Relaxed structures from a DFT study of these cases:
- MoCl5 adsorbed on a full inhibitor layer of trichloro(propyl)silane (bound by Si(nPr)Cl3 → SiC3H7* + 3 Cl*; 2.0 per nm²) on bare Mo(110)
- the reaction Mo-[C3H7Si]* + MoCl5 → Mo-MoCl4* + [C3H7Si]Cl at a full inhibitor layer of trichloro(propyl)silane (bound by Si(nPr)Cl3 → SiC3H7* + 3 Cl*; 2.0 per nm²) on bare Mo(110)
- MoCl5 adsorbed on a full inhibitor layer of trichloro(propyl)silane (bound by Si(nPr)Cl3 → SiC3H7* + 3 Cl*; 2.0 per nm²), less one molecule per cell, on bare Mo(110)
- the reaction MoCl5 → MoCl4* + Cl* at a full inhibitor layer of trichloro(propyl)silane (bound by Si(nPr)Cl3 → SiC3H7* + 3 Cl*; 2.0 per nm²), less one molecule per cell, on bare Mo(110)

They can include metastable forms and reference structures, such as a clean host or a free molecule. Learned potentials proposed many of the starting structures, and made any amorphous part.

A slab (C6Cl11H14Mo89Si2, net moment 0.9 μB), relaxed in r2SCAN+rVV10 with the first 44 atoms held:
122
Lattice="12.9631 0 0 -6.1003 11.8623 0 0 0 25" pbc="T T F"
Mo 6.482 0 6
Mo 9.15 0.539 6
Mo 11.819 1.078 6
Mo 1.525 1.618 6
Mo 4.194 2.157 6
Mo 6.863 2.696 6
Mo 9.532 3.235 6
Mo -0.762 3.774 6
Mo 1.906 4.314 6
Mo 4.575 4.853 6
Mo 7.244 5.392 6
Mo -3.05 5.931 6
Mo -0.381 6.47 6
Mo 2.288 7.01 6
Mo 4.957 7.549 6
Mo 7.625 8.088 6
Mo -2.669 8.627 6
Mo 0 9.166 6
Mo 2.669 9.706 6
Mo 5.338 10.245 6
Mo -4.957 10.784 6
Mo -2.288 11.323 6
Mo 0 0 8.223
Mo 2.669 0.539 8.223
Mo 5.338 1.078 8.223
Mo 8.007 1.618 8.223
Mo 10.676 2.157 8.223
Mo 0.381 2.696 8.223
Mo 3.05 3.235 8.223
Mo 5.719 3.774 8.223
Mo 8.388 4.314 8.223
Mo -1.906 4.853 8.223
Mo 0.763 5.392 8.223
Mo 3.431 5.931 8.223
Mo 6.1 6.47 8.223
Mo 8.769 7.01 8.223
Mo -1.525 7.549 8.223
Mo 1.144 8.088 8.223
Mo 3.813 8.627 8.223
Mo 6.482 9.166 8.223
Mo -3.813 9.706 8.223
Mo -1.144 10.245 8.223
Mo 1.525 10.784 8.223
Mo 4.194 11.323 8.223
Mo 11.84 1.113 10.435
Mo 9.508 3.222 10.403
Mo 4.581 4.821 10.414
Mo 7.225 5.408 10.364
Mo 2.293 7.007 10.441
Mo -0.013 9.177 10.428
Mo -4.94 10.808 10.441
Mo 0.392 11.846 10.436
Mo 9.163 0.525 10.458
Mo 1.524 1.632 10.478
Mo 4.186 2.139 10.488
Mo 6.834 2.676 10.451
Mo -0.779 3.79 10.497
Mo 1.887 4.29 10.473
Mo -3.035 5.957 10.49
Mo -0.393 6.467 10.472
Mo 4.968 7.549 10.473
Mo 7.622 8.095 10.471
Mo -2.671 8.642 10.455
Mo 2.698 9.697 10.456
Mo 5.332 10.218 10.49
Mo -2.26 11.34 10.456
Mo 8.317 4.377 12.52
Mo 3.403 5.896 12.522
Mo 1.118 8.099 12.523
Mo -1.079 10.207 12.539
Mo 4.221 11.384 12.545
Mo 8.044 1.625 12.594
Mo 5.75 3.866 12.565
Mo -2.047 4.792 12.614
Mo 6.026 6.484 12.602
Mo 8.707 6.968 12.573
Mo 6.521 9.201 12.64
Mo -3.752 9.686 12.581
Mo -6.073 11.834 12.621
Mo 2.696 0.436 12.707
Mo 5.427 1.081 12.716
Mo 10.687 2.136 12.704
Mo 0.41 2.672 12.73
Mo 3.052 3.229 12.705
Mo 0.76 5.499 12.748
Mo 1.588 10.758 12.675
Mo -1.485 7.552 12.759
Mo 3.716 8.55 12.917
Si 9.035 3.145 14.434
Si 2.243 6.972 14.418
Cl -3.3 8.149 14.548
Cl 4.941 2.743 14.569
Cl -0.999 5.799 14.59
Cl 5.63 7.898 14.593
Cl 3.273 10.438 14.598
Cl -0.056 11.202 14.567
Mo 1.019 1.131 14.854
Cl -1.156 2.252 14.918
Cl 1.718 3.498 14.865
Cl 6.757 10.832 14.92
Cl -3.028 11.853 15.1
H 0.092 8 16.25
C 9.063 3.078 16.314
C 2.015 7.008 16.29
H 1.445 9.09 16.424
H 9.775 1.045 16.489
H 8.029 1.19 16.492
H 8.216 3.69 16.646
H 1.65 6.028 16.615
H 9.969 3.569 16.683
H 3.003 7.141 16.746
C 1.06 8.118 16.748
C 8.948 1.653 16.869
Cl 0.802 1.217 17.246
C 0.867 8.119 18.26
C 8.958 1.633 18.392
H 0.457 7.166 18.601
H 0.182 8.91 18.569
H 8.864 0.614 18.771
H 9.892 2.048 18.776
H 8.133 2.222 18.799
H 1.817 8.274 18.774

A slab (C6Cl11H14Mo89Si2, net moment 0.6 μB), relaxed in r2SCAN+rVV10 with the first 44 atoms held:
122
Lattice="12.9631 0 0 -6.1003 11.8623 0 0 0 25" pbc="T T F"
Mo 6.482 0 6
Mo 9.15 0.539 6
Mo 11.819 1.078 6
Mo 1.525 1.618 6
Mo 4.194 2.157 6
Mo 6.863 2.696 6
Mo 9.532 3.235 6
Mo -0.762 3.774 6
Mo 1.906 4.314 6
Mo 4.575 4.853 6
Mo 7.244 5.392 6
Mo -3.05 5.931 6
Mo -0.381 6.47 6
Mo 2.288 7.01 6
Mo 4.957 7.549 6
Mo 7.625 8.088 6
Mo -2.669 8.627 6
Mo 0 9.166 6
Mo 2.669 9.706 6
Mo 5.338 10.245 6
Mo -4.957 10.784 6
Mo -2.288 11.323 6
Mo 0 0 8.223
Mo 2.669 0.539 8.223
Mo 5.338 1.078 8.223
Mo 8.007 1.618 8.223
Mo 10.676 2.157 8.223
Mo 0.381 2.696 8.223
Mo 3.05 3.235 8.223
Mo 5.719 3.774 8.223
Mo 8.388 4.314 8.223
Mo -1.906 4.853 8.223
Mo 0.763 5.392 8.223
Mo 3.431 5.931 8.223
Mo 6.1 6.47 8.223
Mo 8.769 7.01 8.223
Mo -1.525 7.549 8.223
Mo 1.144 8.088 8.223
Mo 3.813 8.627 8.223
Mo 6.482 9.166 8.223
Mo -3.813 9.706 8.223
Mo -1.144 10.245 8.223
Mo 1.525 10.784 8.223
Mo 4.194 11.323 8.223
Mo 9.186 0.522 10.438
Mo 11.849 1.098 10.441
Mo 9.54 3.223 10.413
Mo 1.896 4.323 10.446
Mo 4.572 4.856 10.357
Mo 7.262 5.39 10.438
Mo 7.603 8.07 10.433
Mo -2.68 8.642 10.423
Mo -0.015 9.206 10.426
Mo 2.684 9.711 10.449
Mo -4.954 10.778 10.427
Mo 1.537 1.614 10.468
Mo 4.171 2.148 10.5
Mo 6.877 2.682 10.453
Mo -0.757 3.79 10.483
Mo 9.901 5.926 10.467
Mo -0.402 6.488 10.463
Mo 2.274 7.019 10.457
Mo 4.967 7.545 10.484
Mo 5.335 10.221 10.507
Mo -2.268 11.351 10.545
Mo 0.368 11.857 10.49
Mo 8.071 1.697 12.547
Mo 5.707 3.874 12.512
Mo -1.958 4.783 12.54
Mo 3.419 5.872 12.545
Mo 1.132 8.099 12.522
Mo -3.89 9.605 12.52
Mo 4.201 11.415 12.532
Mo 0.388 2.686 12.629
Mo 3.143 3.242 12.599
Mo 6.016 6.492 12.597
Mo 8.805 7.025 12.588
Mo -1.493 7.543 12.609
Mo 0.047 0.008 12.667
Mo 2.646 0.484 12.732
Mo 10.689 2.192 12.741
Mo 8.319 4.336 12.721
Mo 6.512 9.209 12.678
Mo -1.165 10.154 12.69
Mo 1.535 10.812 12.661
Mo 5.507 1.203 12.919
Mo 0.812 5.444 12.883
Mo 3.678 8.58 12.877
Si 6.931 2.851 14.418
Si 2.25 7.002 14.439
Cl -1.179 6.032 14.539
Cl 3.675 1.799 14.573
Cl 5.572 7.899 14.588
Cl 3.24 10.436 14.574
Cl -3.016 10.501 14.558
Cl -0.003 11.221 14.588
Cl 8.469 5.89 14.736
Mo -0.072 1.381 14.83
Cl 0.89 3.693 14.877
Cl 6.515 10.831 14.945
Cl 10.686 2.195 15.22
H 3.663 4.819 15.851
H 8.115 0.672 16.147
C 6.812 3.108 16.288
C 2.273 7.211 16.322
H 5.994 3.826 16.418
H 3.128 7.859 16.548
H 7.728 3.622 16.602
H 1.374 7.791 16.562
Cl 1.304 1.089 16.705
H 5.713 1.304 16.758
C 3.599 5.119 16.903
H 1.455 5.321 16.978
C 6.584 1.852 17.132
H 4.495 5.703 17.132
C 7.803 0.943 17.16
C 2.34 5.934 17.164
H 3.617 4.21 17.508
H 8.651 1.445 17.633
H 7.606 0.02 17.708
H 6.331 2.157 18.153
H 2.299 6.213 18.222

A slab (C6Cl11H14Mo89Si2, net moment 0.8 μB), relaxed in r2SCAN+rVV10 with the first 44 atoms held:
122
Lattice="12.9631 0 0 -6.1003 11.8623 0 0 0 25" pbc="T T F"
Mo 6.482 0 6
Mo 9.15 0.539 6
Mo 11.819 1.078 6
Mo 1.525 1.618 6
Mo 4.194 2.157 6
Mo 6.863 2.696 6
Mo 9.532 3.235 6
Mo -0.762 3.774 6
Mo 1.906 4.314 6
Mo 4.575 4.853 6
Mo 7.244 5.392 6
Mo -3.05 5.931 6
Mo -0.381 6.47 6
Mo 2.288 7.01 6
Mo 4.957 7.549 6
Mo 7.625 8.088 6
Mo -2.669 8.627 6
Mo 0 9.166 6
Mo 2.669 9.706 6
Mo 5.338 10.245 6
Mo -4.957 10.784 6
Mo -2.288 11.323 6
Mo 0 0 8.223
Mo 2.669 0.539 8.223
Mo 5.338 1.078 8.223
Mo 8.007 1.618 8.223
Mo 10.676 2.157 8.223
Mo 0.381 2.696 8.223
Mo 3.05 3.235 8.223
Mo 5.719 3.774 8.223
Mo 8.388 4.314 8.223
Mo -1.906 4.853 8.223
Mo 0.763 5.392 8.223
Mo 3.431 5.931 8.223
Mo 6.1 6.47 8.223
Mo 8.769 7.01 8.223
Mo -1.525 7.549 8.223
Mo 1.144 8.088 8.223
Mo 3.813 8.627 8.223
Mo 6.482 9.166 8.223
Mo -3.813 9.706 8.223
Mo -1.144 10.245 8.223
Mo 1.525 10.784 8.223
Mo 4.194 11.323 8.223
Mo 11.83 1.088 10.423
Mo 9.523 3.246 10.396
Mo 1.891 4.298 10.449
Mo 4.588 4.821 10.407
Mo 7.228 5.407 10.36
Mo 2.289 7.007 10.436
Mo -0.018 9.186 10.426
Mo -4.935 10.786 10.429
Mo 0.391 11.858 10.441
Mo 9.162 0.532 10.496
Mo 1.532 1.623 10.47
Mo 4.183 2.149 10.495
Mo 6.845 2.672 10.455
Mo -0.767 3.784 10.483
Mo -3.034 5.958 10.485
Mo -0.393 6.466 10.469
Mo 4.965 7.546 10.467
Mo 7.618 8.095 10.479
Mo -2.67 8.64 10.461
Mo 2.696 9.713 10.475
Mo 5.308 10.207 10.512
Mo -2.262 11.344 10.465
Mo 8.336 4.372 12.519
Mo 3.393 5.882 12.515
Mo 1.099 8.094 12.515
Mo -1.1 10.219 12.549
Mo 8.037 1.683 12.614
Mo 0.427 2.654 12.649
Mo 5.766 3.88 12.557
Mo 6.034 6.474 12.594
Mo 8.723 6.953 12.571
Mo -3.745 9.706 12.602
Mo 6.893 11.8 12.558
Mo 2.687 0.461 12.691
Mo 5.417 1.1 12.72
Mo 10.707 2.154 12.678
Mo 3.057 3.272 12.7
Mo -1.985 4.749 12.669
Mo 0.756 5.481 12.742
Mo -1.478 7.538 12.749
Mo 6.506 9.175 12.653
Mo 1.566 10.796 12.676
Mo 4.205 11.375 12.675
Mo 3.707 8.52 12.903
Si 9.356 3.352 14.421
Si 2.222 6.95 14.405
Cl -3.258 8.119 14.54
Cl 4.899 2.828 14.55
Cl -0.964 5.806 14.615
Cl 5.575 7.851 14.594
Cl 3.134 10.288 14.623
Cl -0.126 11.239 14.576
Cl 11.186 0.888 14.75
Mo 0.744 1.037 14.795
Cl 1.453 3.404 14.82
Cl 7.237 10.451 14.828
Cl 2.997 0.384 15.145
C 9.515 3.365 16.295
C 2.045 6.982 16.282
H 0.067 7.859 16.327
H 9.539 5.518 16.471
H 1.359 9.026 16.46
H 10.57 3.21 16.552
H 7.944 4.817 16.617
H 1.748 5.98 16.612
H 8.969 2.505 16.698
H 3.039 7.168 16.707
C 1.045 8.03 16.788
C 8.991 4.673 16.902
Cl 0.275 1.183 17.142
C 0.912 8.005 18.305
C 9.13 4.686 18.419
H 10.173 4.555 18.715
H 0.574 7.026 18.651
H 0.195 8.752 18.651
H 8.775 5.628 18.839
H 1.872 8.213 18.784
H 8.554 3.876 18.87

A slab (C6Cl6H14Mo88Si2), relaxed in r2SCAN+rVV10 with the first 44 atoms held:
116
Lattice="12.9631 0 0 -6.1003 11.8623 0 0 0 27.5" pbc="T T F"
Mo 6.482 0 6
Mo 9.15 0.539 6
Mo 11.819 1.078 6
Mo 1.525 1.618 6
Mo 4.194 2.157 6
Mo 6.863 2.696 6
Mo 9.532 3.235 6
Mo -0.762 3.774 6
Mo 1.906 4.314 6
Mo 4.575 4.853 6
Mo 7.244 5.392 6
Mo -3.05 5.931 6
Mo -0.381 6.47 6
Mo 2.288 7.01 6
Mo 4.957 7.549 6
Mo 7.625 8.088 6
Mo -2.669 8.627 6
Mo 0 9.166 6
Mo 2.669 9.706 6
Mo 5.338 10.245 6
Mo -4.957 10.784 6
Mo -2.288 11.323 6
Mo 0 0 8.223
Mo 2.669 0.539 8.223
Mo 5.338 1.078 8.223
Mo 8.007 1.618 8.223
Mo 10.676 2.157 8.223
Mo 0.381 2.696 8.223
Mo 3.05 3.235 8.223
Mo 5.719 3.774 8.223
Mo 8.388 4.314 8.223
Mo -1.906 4.853 8.223
Mo 0.763 5.392 8.223
Mo 3.431 5.931 8.223
Mo 6.1 6.47 8.223
Mo 8.769 7.01 8.223
Mo -1.525 7.549 8.223
Mo 1.144 8.088 8.223
Mo 3.813 8.627 8.223
Mo 6.482 9.166 8.223
Mo -3.813 9.706 8.223
Mo -1.144 10.245 8.223
Mo 1.525 10.784 8.223
Mo 4.194 11.323 8.223
Mo 11.842 1.064 10.398
Mo 9.526 3.228 10.422
Mo 1.893 4.31 10.429
Mo 4.593 4.831 10.427
Mo 7.224 5.396 10.392
Mo -0.024 9.186 10.433
Mo -4.944 10.799 10.417
Mo 9.147 0.516 10.474
Mo 1.533 1.633 10.455
Mo 4.196 2.172 10.465
Mo 6.849 2.679 10.474
Mo -0.752 3.787 10.477
Mo -3.037 5.945 10.496
Mo -0.393 6.464 10.486
Mo 2.292 7.009 10.455
Mo 4.958 7.54 10.477
Mo 7.626 8.093 10.478
Mo -2.673 8.637 10.456
Mo 2.681 9.709 10.476
Mo 5.324 10.221 10.499
Mo -2.285 11.346 10.474
Mo 0.386 11.856 10.458
Mo 3.391 5.878 12.543
Mo 1.102 8.112 12.537
Mo 2.625 0.465 12.57
Mo 8.044 1.675 12.641
Mo 10.722 2.129 12.588
Mo 0.409 2.683 12.573
Mo 3.019 3.203 12.624
Mo 5.741 3.856 12.611
Mo 8.335 4.354 12.572
Mo 6.024 6.469 12.63
Mo 8.722 6.952 12.568
Mo 6.553 9.243 12.574
Mo -3.76 9.726 12.644
Mo -1.125 10.222 12.577
Mo 4.27 11.4 12.601
Mo -6.092 11.849 12.576
Mo 5.38 1.096 12.709
Mo -1.991 4.73 12.701
Mo 0.778 5.434 12.747
Mo 1.557 10.777 12.685
Mo -1.477 7.546 12.767
Mo 3.723 8.551 12.904
Si 9.47 3.182 14.422
Si 2.244 6.976 14.42
Cl 4.629 2.745 14.552
Cl -0.925 5.793 14.626
Cl 5.706 8.068 14.572
Cl -3.313 8.169 14.558
Cl 3.246 10.454 14.601
Cl -0.19 11.285 14.599
C 9.471 3.362 16.301
H 9.384 5.518 16.313
C 2.014 7.028 16.293
H 0.09 8.014 16.253
H 7.819 4.749 16.399
H 1.439 9.106 16.427
H 10.51 3.283 16.642
H 1.653 6.046 16.619
H 8.934 2.507 16.728
H 3.003 7.164 16.748
C 8.847 4.68 16.77
C 1.057 8.134 16.752
C 8.868 4.821 18.288
C 0.86 8.136 18.263
H 8.425 5.767 18.604
H 0.448 7.183 18.604
H 0.176 8.928 18.573
H 9.891 4.785 18.669
H 8.309 4.012 18.764
H 1.81 8.29 18.781

A slab (C6Cl6H14Mo88Si2), relaxed in r2SCAN+rVV10 with the first 44 atoms held:
116
Lattice="12.9631 0 0 -6.1003 11.8623 0 0 0 27.5" pbc="T T F"
Mo 6.482 0 6
Mo 9.15 0.539 6
Mo 11.819 1.078 6
Mo 1.525 1.618 6
Mo 4.194 2.157 6
Mo 6.863 2.696 6
Mo 9.532 3.235 6
Mo -0.762 3.774 6
Mo 1.906 4.314 6
Mo 4.575 4.853 6
Mo 7.244 5.392 6
Mo -3.05 5.931 6
Mo -0.381 6.47 6
Mo 2.288 7.01 6
Mo 4.957 7.549 6
Mo 7.625 8.088 6
Mo -2.669 8.627 6
Mo 0 9.166 6
Mo 2.669 9.706 6
Mo 5.338 10.245 6
Mo -4.957 10.784 6
Mo -2.288 11.323 6
Mo 0 0 8.223
Mo 2.669 0.539 8.223
Mo 5.338 1.078 8.223
Mo 8.007 1.618 8.223
Mo 10.676 2.157 8.223
Mo 0.381 2.696 8.223
Mo 3.05 3.235 8.223
Mo 5.719 3.774 8.223
Mo 8.388 4.314 8.223
Mo -1.906 4.853 8.223
Mo 0.763 5.392 8.223
Mo 3.431 5.931 8.223
Mo 6.1 6.47 8.223
Mo 8.769 7.01 8.223
Mo -1.525 7.549 8.223
Mo 1.144 8.088 8.223
Mo 3.813 8.627 8.223
Mo 6.482 9.166 8.223
Mo -3.813 9.706 8.223
Mo -1.144 10.245 8.223
Mo 1.525 10.784 8.223
Mo 4.194 11.323 8.223
Mo 9.168 0.5 10.433
Mo 11.827 1.083 10.432
Mo 9.548 3.24 10.448
Mo 4.575 4.856 10.381
Mo 7.255 5.392 10.441
Mo 9.892 5.935 10.442
Mo -0.39 6.443 10.43
Mo -2.672 8.636 10.441
Mo -0.021 9.203 10.444
Mo -4.977 10.8 10.397
Mo 1.54 1.612 10.453
Mo 4.192 2.166 10.486
Mo 6.865 2.684 10.453
Mo -0.754 3.778 10.466
Mo 1.896 4.309 10.455
Mo 2.281 7.021 10.457
Mo 4.965 7.543 10.488
Mo 7.622 8.093 10.472
Mo 2.675 9.707 10.478
Mo 5.322 10.216 10.494
Mo -2.273 11.34 10.526
Mo 0.369 11.853 10.489
Mo 8.069 1.649 12.543
Mo 1.089 8.045 12.537
Mo -0.003 0.014 12.585
Mo 2.571 0.476 12.607
Mo 10.631 2.138 12.609
Mo 0.318 2.683 12.58
Mo 3.123 3.221 12.621
Mo 5.721 3.874 12.559
Mo -1.927 4.839 12.621
Mo 3.429 5.837 12.569
Mo 6.043 6.49 12.64
Mo 8.759 6.953 12.556
Mo -1.535 7.518 12.583
Mo 6.58 9.239 12.606
Mo -3.845 9.73 12.634
Mo -1.151 10.199 12.647
Mo 4.249 11.402 12.59
Mo 8.399 4.316 12.679
Mo 0.807 5.423 12.721
Mo 1.52 10.773 12.673
Mo 5.448 1.19 12.895
Mo 3.688 8.528 12.899
Si 6.983 2.85 14.416
Si 2.201 6.906 14.433
Cl -2.495 8.824 14.537
Cl 3.469 1.642 14.584
Cl -0.384 4.169 14.557
Cl 5.677 8.079 14.581
Cl 3.248 10.42 14.591
Cl -0.106 11.239 14.63
H -0.192 7.127 16.192
H 0.616 8.674 16.208
H 8.244 0.864 16.253
H 9.24 2.296 16.31
C 7.122 2.707 16.295
C 1.957 6.983 16.302
C 8.323 1.854 16.714
H 6.189 2.27 16.671
H 7.194 3.715 16.719
H 1.981 5.963 16.703
H 2.804 7.519 16.745
C 0.635 7.674 16.656
C 8.441 1.709 18.227
C 0.408 7.778 18.159
H -0.536 8.279 18.379
H 9.297 1.088 18.497
H 7.544 1.246 18.646
H 0.379 6.788 18.619
H 1.21 8.344 18.638
H 8.569 2.684 18.703

A slab (C6Cl6H14Mo88Si2), relaxed in r2SCAN+rVV10 with the first 44 atoms held:
116
Lattice="12.9631 0 0 -6.1003 11.8623 0 0 0 27.5" pbc="T T F"
Mo 6.482 0 6
Mo 9.15 0.539 6
Mo 11.819 1.078 6
Mo 1.525 1.618 6
Mo 4.194 2.157 6
Mo 6.863 2.696 6
Mo 9.532 3.235 6
Mo -0.762 3.774 6
Mo 1.906 4.314 6
Mo 4.575 4.853 6
Mo 7.244 5.392 6
Mo -3.05 5.931 6
Mo -0.381 6.47 6
Mo 2.288 7.01 6
Mo 4.957 7.549 6
Mo 7.625 8.088 6
Mo -2.669 8.627 6
Mo 0 9.166 6
Mo 2.669 9.706 6
Mo 5.338 10.245 6
Mo -4.957 10.784 6
Mo -2.288 11.323 6
Mo 0 0 8.223
Mo 2.669 0.539 8.223
Mo 5.338 1.078 8.223
Mo 8.007 1.618 8.223
Mo 10.676 2.157 8.223
Mo 0.381 2.696 8.223
Mo 3.05 3.235 8.223
Mo 5.719 3.774 8.223
Mo 8.388 4.314 8.223
Mo -1.906 4.853 8.223
Mo 0.763 5.392 8.223
Mo 3.431 5.931 8.223
Mo 6.1 6.47 8.223
Mo 8.769 7.01 8.223
Mo -1.525 7.549 8.223
Mo 1.144 8.088 8.223
Mo 3.813 8.627 8.223
Mo 6.482 9.166 8.223
Mo -3.813 9.706 8.223
Mo -1.144 10.245 8.223
Mo 1.525 10.784 8.223
Mo 4.194 11.323 8.223
Mo 9.169 0.497 10.432
Mo 11.83 1.083 10.439
Mo 9.548 3.239 10.442
Mo 4.576 4.855 10.381
Mo 7.253 5.386 10.434
Mo -0.39 6.461 10.447
Mo -0.013 9.197 10.429
Mo -4.961 10.803 10.415
Mo 1.539 1.614 10.454
Mo 4.19 2.168 10.487
Mo 6.861 2.678 10.455
Mo -0.756 3.783 10.469
Mo 1.892 4.312 10.455
Mo 9.895 5.937 10.452
Mo 2.283 7.02 10.461
Mo 4.964 7.541 10.482
Mo 7.627 8.094 10.478
Mo -2.675 8.632 10.451
Mo 2.674 9.705 10.485
Mo 5.325 10.216 10.496
Mo -2.28 11.351 10.499
Mo 0.374 11.858 10.474
Mo 8.066 1.641 12.537
Mo 0.004 0.006 12.594
Mo 2.588 0.458 12.619
Mo 10.634 2.128 12.612
Mo 0.332 2.676 12.587
Mo 3.12 3.223 12.619
Mo 5.73 3.877 12.565
Mo -1.925 4.812 12.602
Mo 3.421 5.836 12.562
Mo 6.051 6.493 12.635
Mo 8.738 6.953 12.583
Mo -1.53 7.578 12.613
Mo 1.06 8.054 12.557
Mo 6.551 9.247 12.585
Mo -1.145 10.221 12.571
Mo 4.249 11.401 12.594
Mo 8.403 4.319 12.67
Mo 0.802 5.415 12.72
Mo -3.783 9.731 12.659
Mo 1.537 10.777 12.672
Mo 5.449 1.178 12.89
Mo 3.712 8.519 12.908
Si 6.999 2.835 14.414
Si 2.194 6.919 14.435
Cl 3.484 1.651 14.586
Cl -0.397 4.168 14.56
Cl -3.195 8.105 14.555
Cl 5.678 8.079 14.578
Cl 3.242 10.421 14.591
Cl -0.179 11.157 14.612
H 9.823 2.98 15.518
H 4.493 5.306 15.679
H 8.43 0.951 16.135
C 7.158 2.693 16.296
H 2.169 4.583 16.294
C 2.142 6.745 16.318
H 6.238 2.212 16.646
C 9.699 2.638 16.552
H 1.095 6.895 16.601
C 8.39 1.878 16.719
H 7.181 3.695 16.737
C 4.169 5.249 16.723
H 10.559 2.013 16.799
C 2.658 5.398 16.839
H 2.71 7.572 16.76
H 4.5 4.286 17.117
H 9.726 3.523 17.193
H 4.685 6.038 17.277
H 8.277 1.577 17.766
H 2.361 5.289 17.888

A slab (C6Cl6H14Mo88Si2), relaxed in r2SCAN+rVV10 with the first 44 atoms held:
116
Lattice="12.9631 0 0 -6.1003 11.8623 0 0 0 27.5" pbc="T T F"
Mo 6.482 0 6
Mo 9.15 0.539 6
Mo 11.819 1.078 6
Mo 1.525 1.618 6
Mo 4.194 2.157 6
Mo 6.863 2.696 6
Mo 9.532 3.235 6
Mo -0.762 3.774 6
Mo 1.906 4.314 6
Mo 4.575 4.853 6
Mo 7.244 5.392 6
Mo -3.05 5.931 6
Mo -0.381 6.47 6
Mo 2.288 7.01 6
Mo 4.957 7.549 6
Mo 7.625 8.088 6
Mo -2.669 8.627 6
Mo 0 9.166 6
Mo 2.669 9.706 6
Mo 5.338 10.245 6
Mo -4.957 10.784 6
Mo -2.288 11.323 6
Mo 0 0 8.223
Mo 2.669 0.539 8.223
Mo 5.338 1.078 8.223
Mo 8.007 1.618 8.223
Mo 10.676 2.157 8.223
Mo 0.381 2.696 8.223
Mo 3.05 3.235 8.223
Mo 5.719 3.774 8.223
Mo 8.388 4.314 8.223
Mo -1.906 4.853 8.223
Mo 0.763 5.392 8.223
Mo 3.431 5.931 8.223
Mo 6.1 6.47 8.223
Mo 8.769 7.01 8.223
Mo -1.525 7.549 8.223
Mo 1.144 8.088 8.223
Mo 3.813 8.627 8.223
Mo 6.482 9.166 8.223
Mo -3.813 9.706 8.223
Mo -1.144 10.245 8.223
Mo 1.525 10.784 8.223
Mo 4.194 11.323 8.223
Mo 9.176 0.512 10.433
Mo 11.828 1.068 10.417
Mo 1.919 4.308 10.436
Mo 4.559 4.868 10.425
Mo 7.258 5.394 10.434
Mo -0.378 6.49 10.413
Mo -2.695 8.651 10.387
Mo -4.972 10.783 10.424
Mo 1.538 1.622 10.488
Mo 4.2 2.161 10.485
Mo 6.866 2.694 10.457
Mo 9.556 3.24 10.477
Mo -0.758 3.785 10.488
Mo 9.898 5.915 10.474
Mo 2.287 7.015 10.479
Mo 4.955 7.534 10.458
Mo 7.619 8.075 10.454
Mo 0.008 9.191 10.465
Mo 2.668 9.713 10.467
Mo 5.326 10.222 10.476
Mo -2.269 11.347 10.505
Mo 0.378 11.857 10.47
Mo 8.034 1.611 12.549
Mo 5.725 3.826 12.532
Mo 2.593 0.446 12.6
Mo 0.324 2.622 12.584
Mo 3.454 5.909 12.589
Mo 6.138 6.517 12.624
Mo 8.744 7.022 12.58
Mo -1.577 7.578 12.554
Mo 1.12 8.014 12.637
Mo 6.54 9.225 12.566
Mo -3.808 9.702 12.577
Mo -1.199 10.162 12.591
Mo 4.253 11.412 12.601
Mo 6.853 11.856 12.594
Mo 10.643 2.185 12.669
Mo 3.119 3.266 12.68
Mo -1.844 4.963 12.668
Mo 0.825 5.35 12.676
Mo 3.784 8.601 12.707
Mo 1.519 10.791 12.675
Mo 8.376 4.266 12.769
Mo 5.48 1.119 12.882
Si 6.896 2.78 14.427
Si -0.371 6.655 14.425
Cl 3.583 1.494 14.567
Cl 1.29 3.749 14.567
Cl 10.206 3.786 14.621
Cl 4.537 6.958 14.584
Cl 3.289 10.302 14.554
Cl -0.139 11.049 14.603
H 1.544 8.423 15.712
H 8.866 1.041 15.827
C 6.854 2.913 16.315
C -0.3 6.417 16.298
H 1.824 6.032 16.422
H -0.63 5.391 16.493
H 5.837 3.245 16.557
H 7.522 3.738 16.59
H -1.048 7.082 16.745
H 6.542 0.834 16.807
C 1.512 8.131 16.767
C 8.66 1.22 16.887
C 1.083 6.678 16.904
C 7.215 1.646 17.096
H 9.35 1.998 17.225
H 2.506 8.302 17.184
H 0.808 8.802 17.267
H 8.891 0.302 17.431
H 1.068 6.395 17.962
H 7.035 1.826 18.162
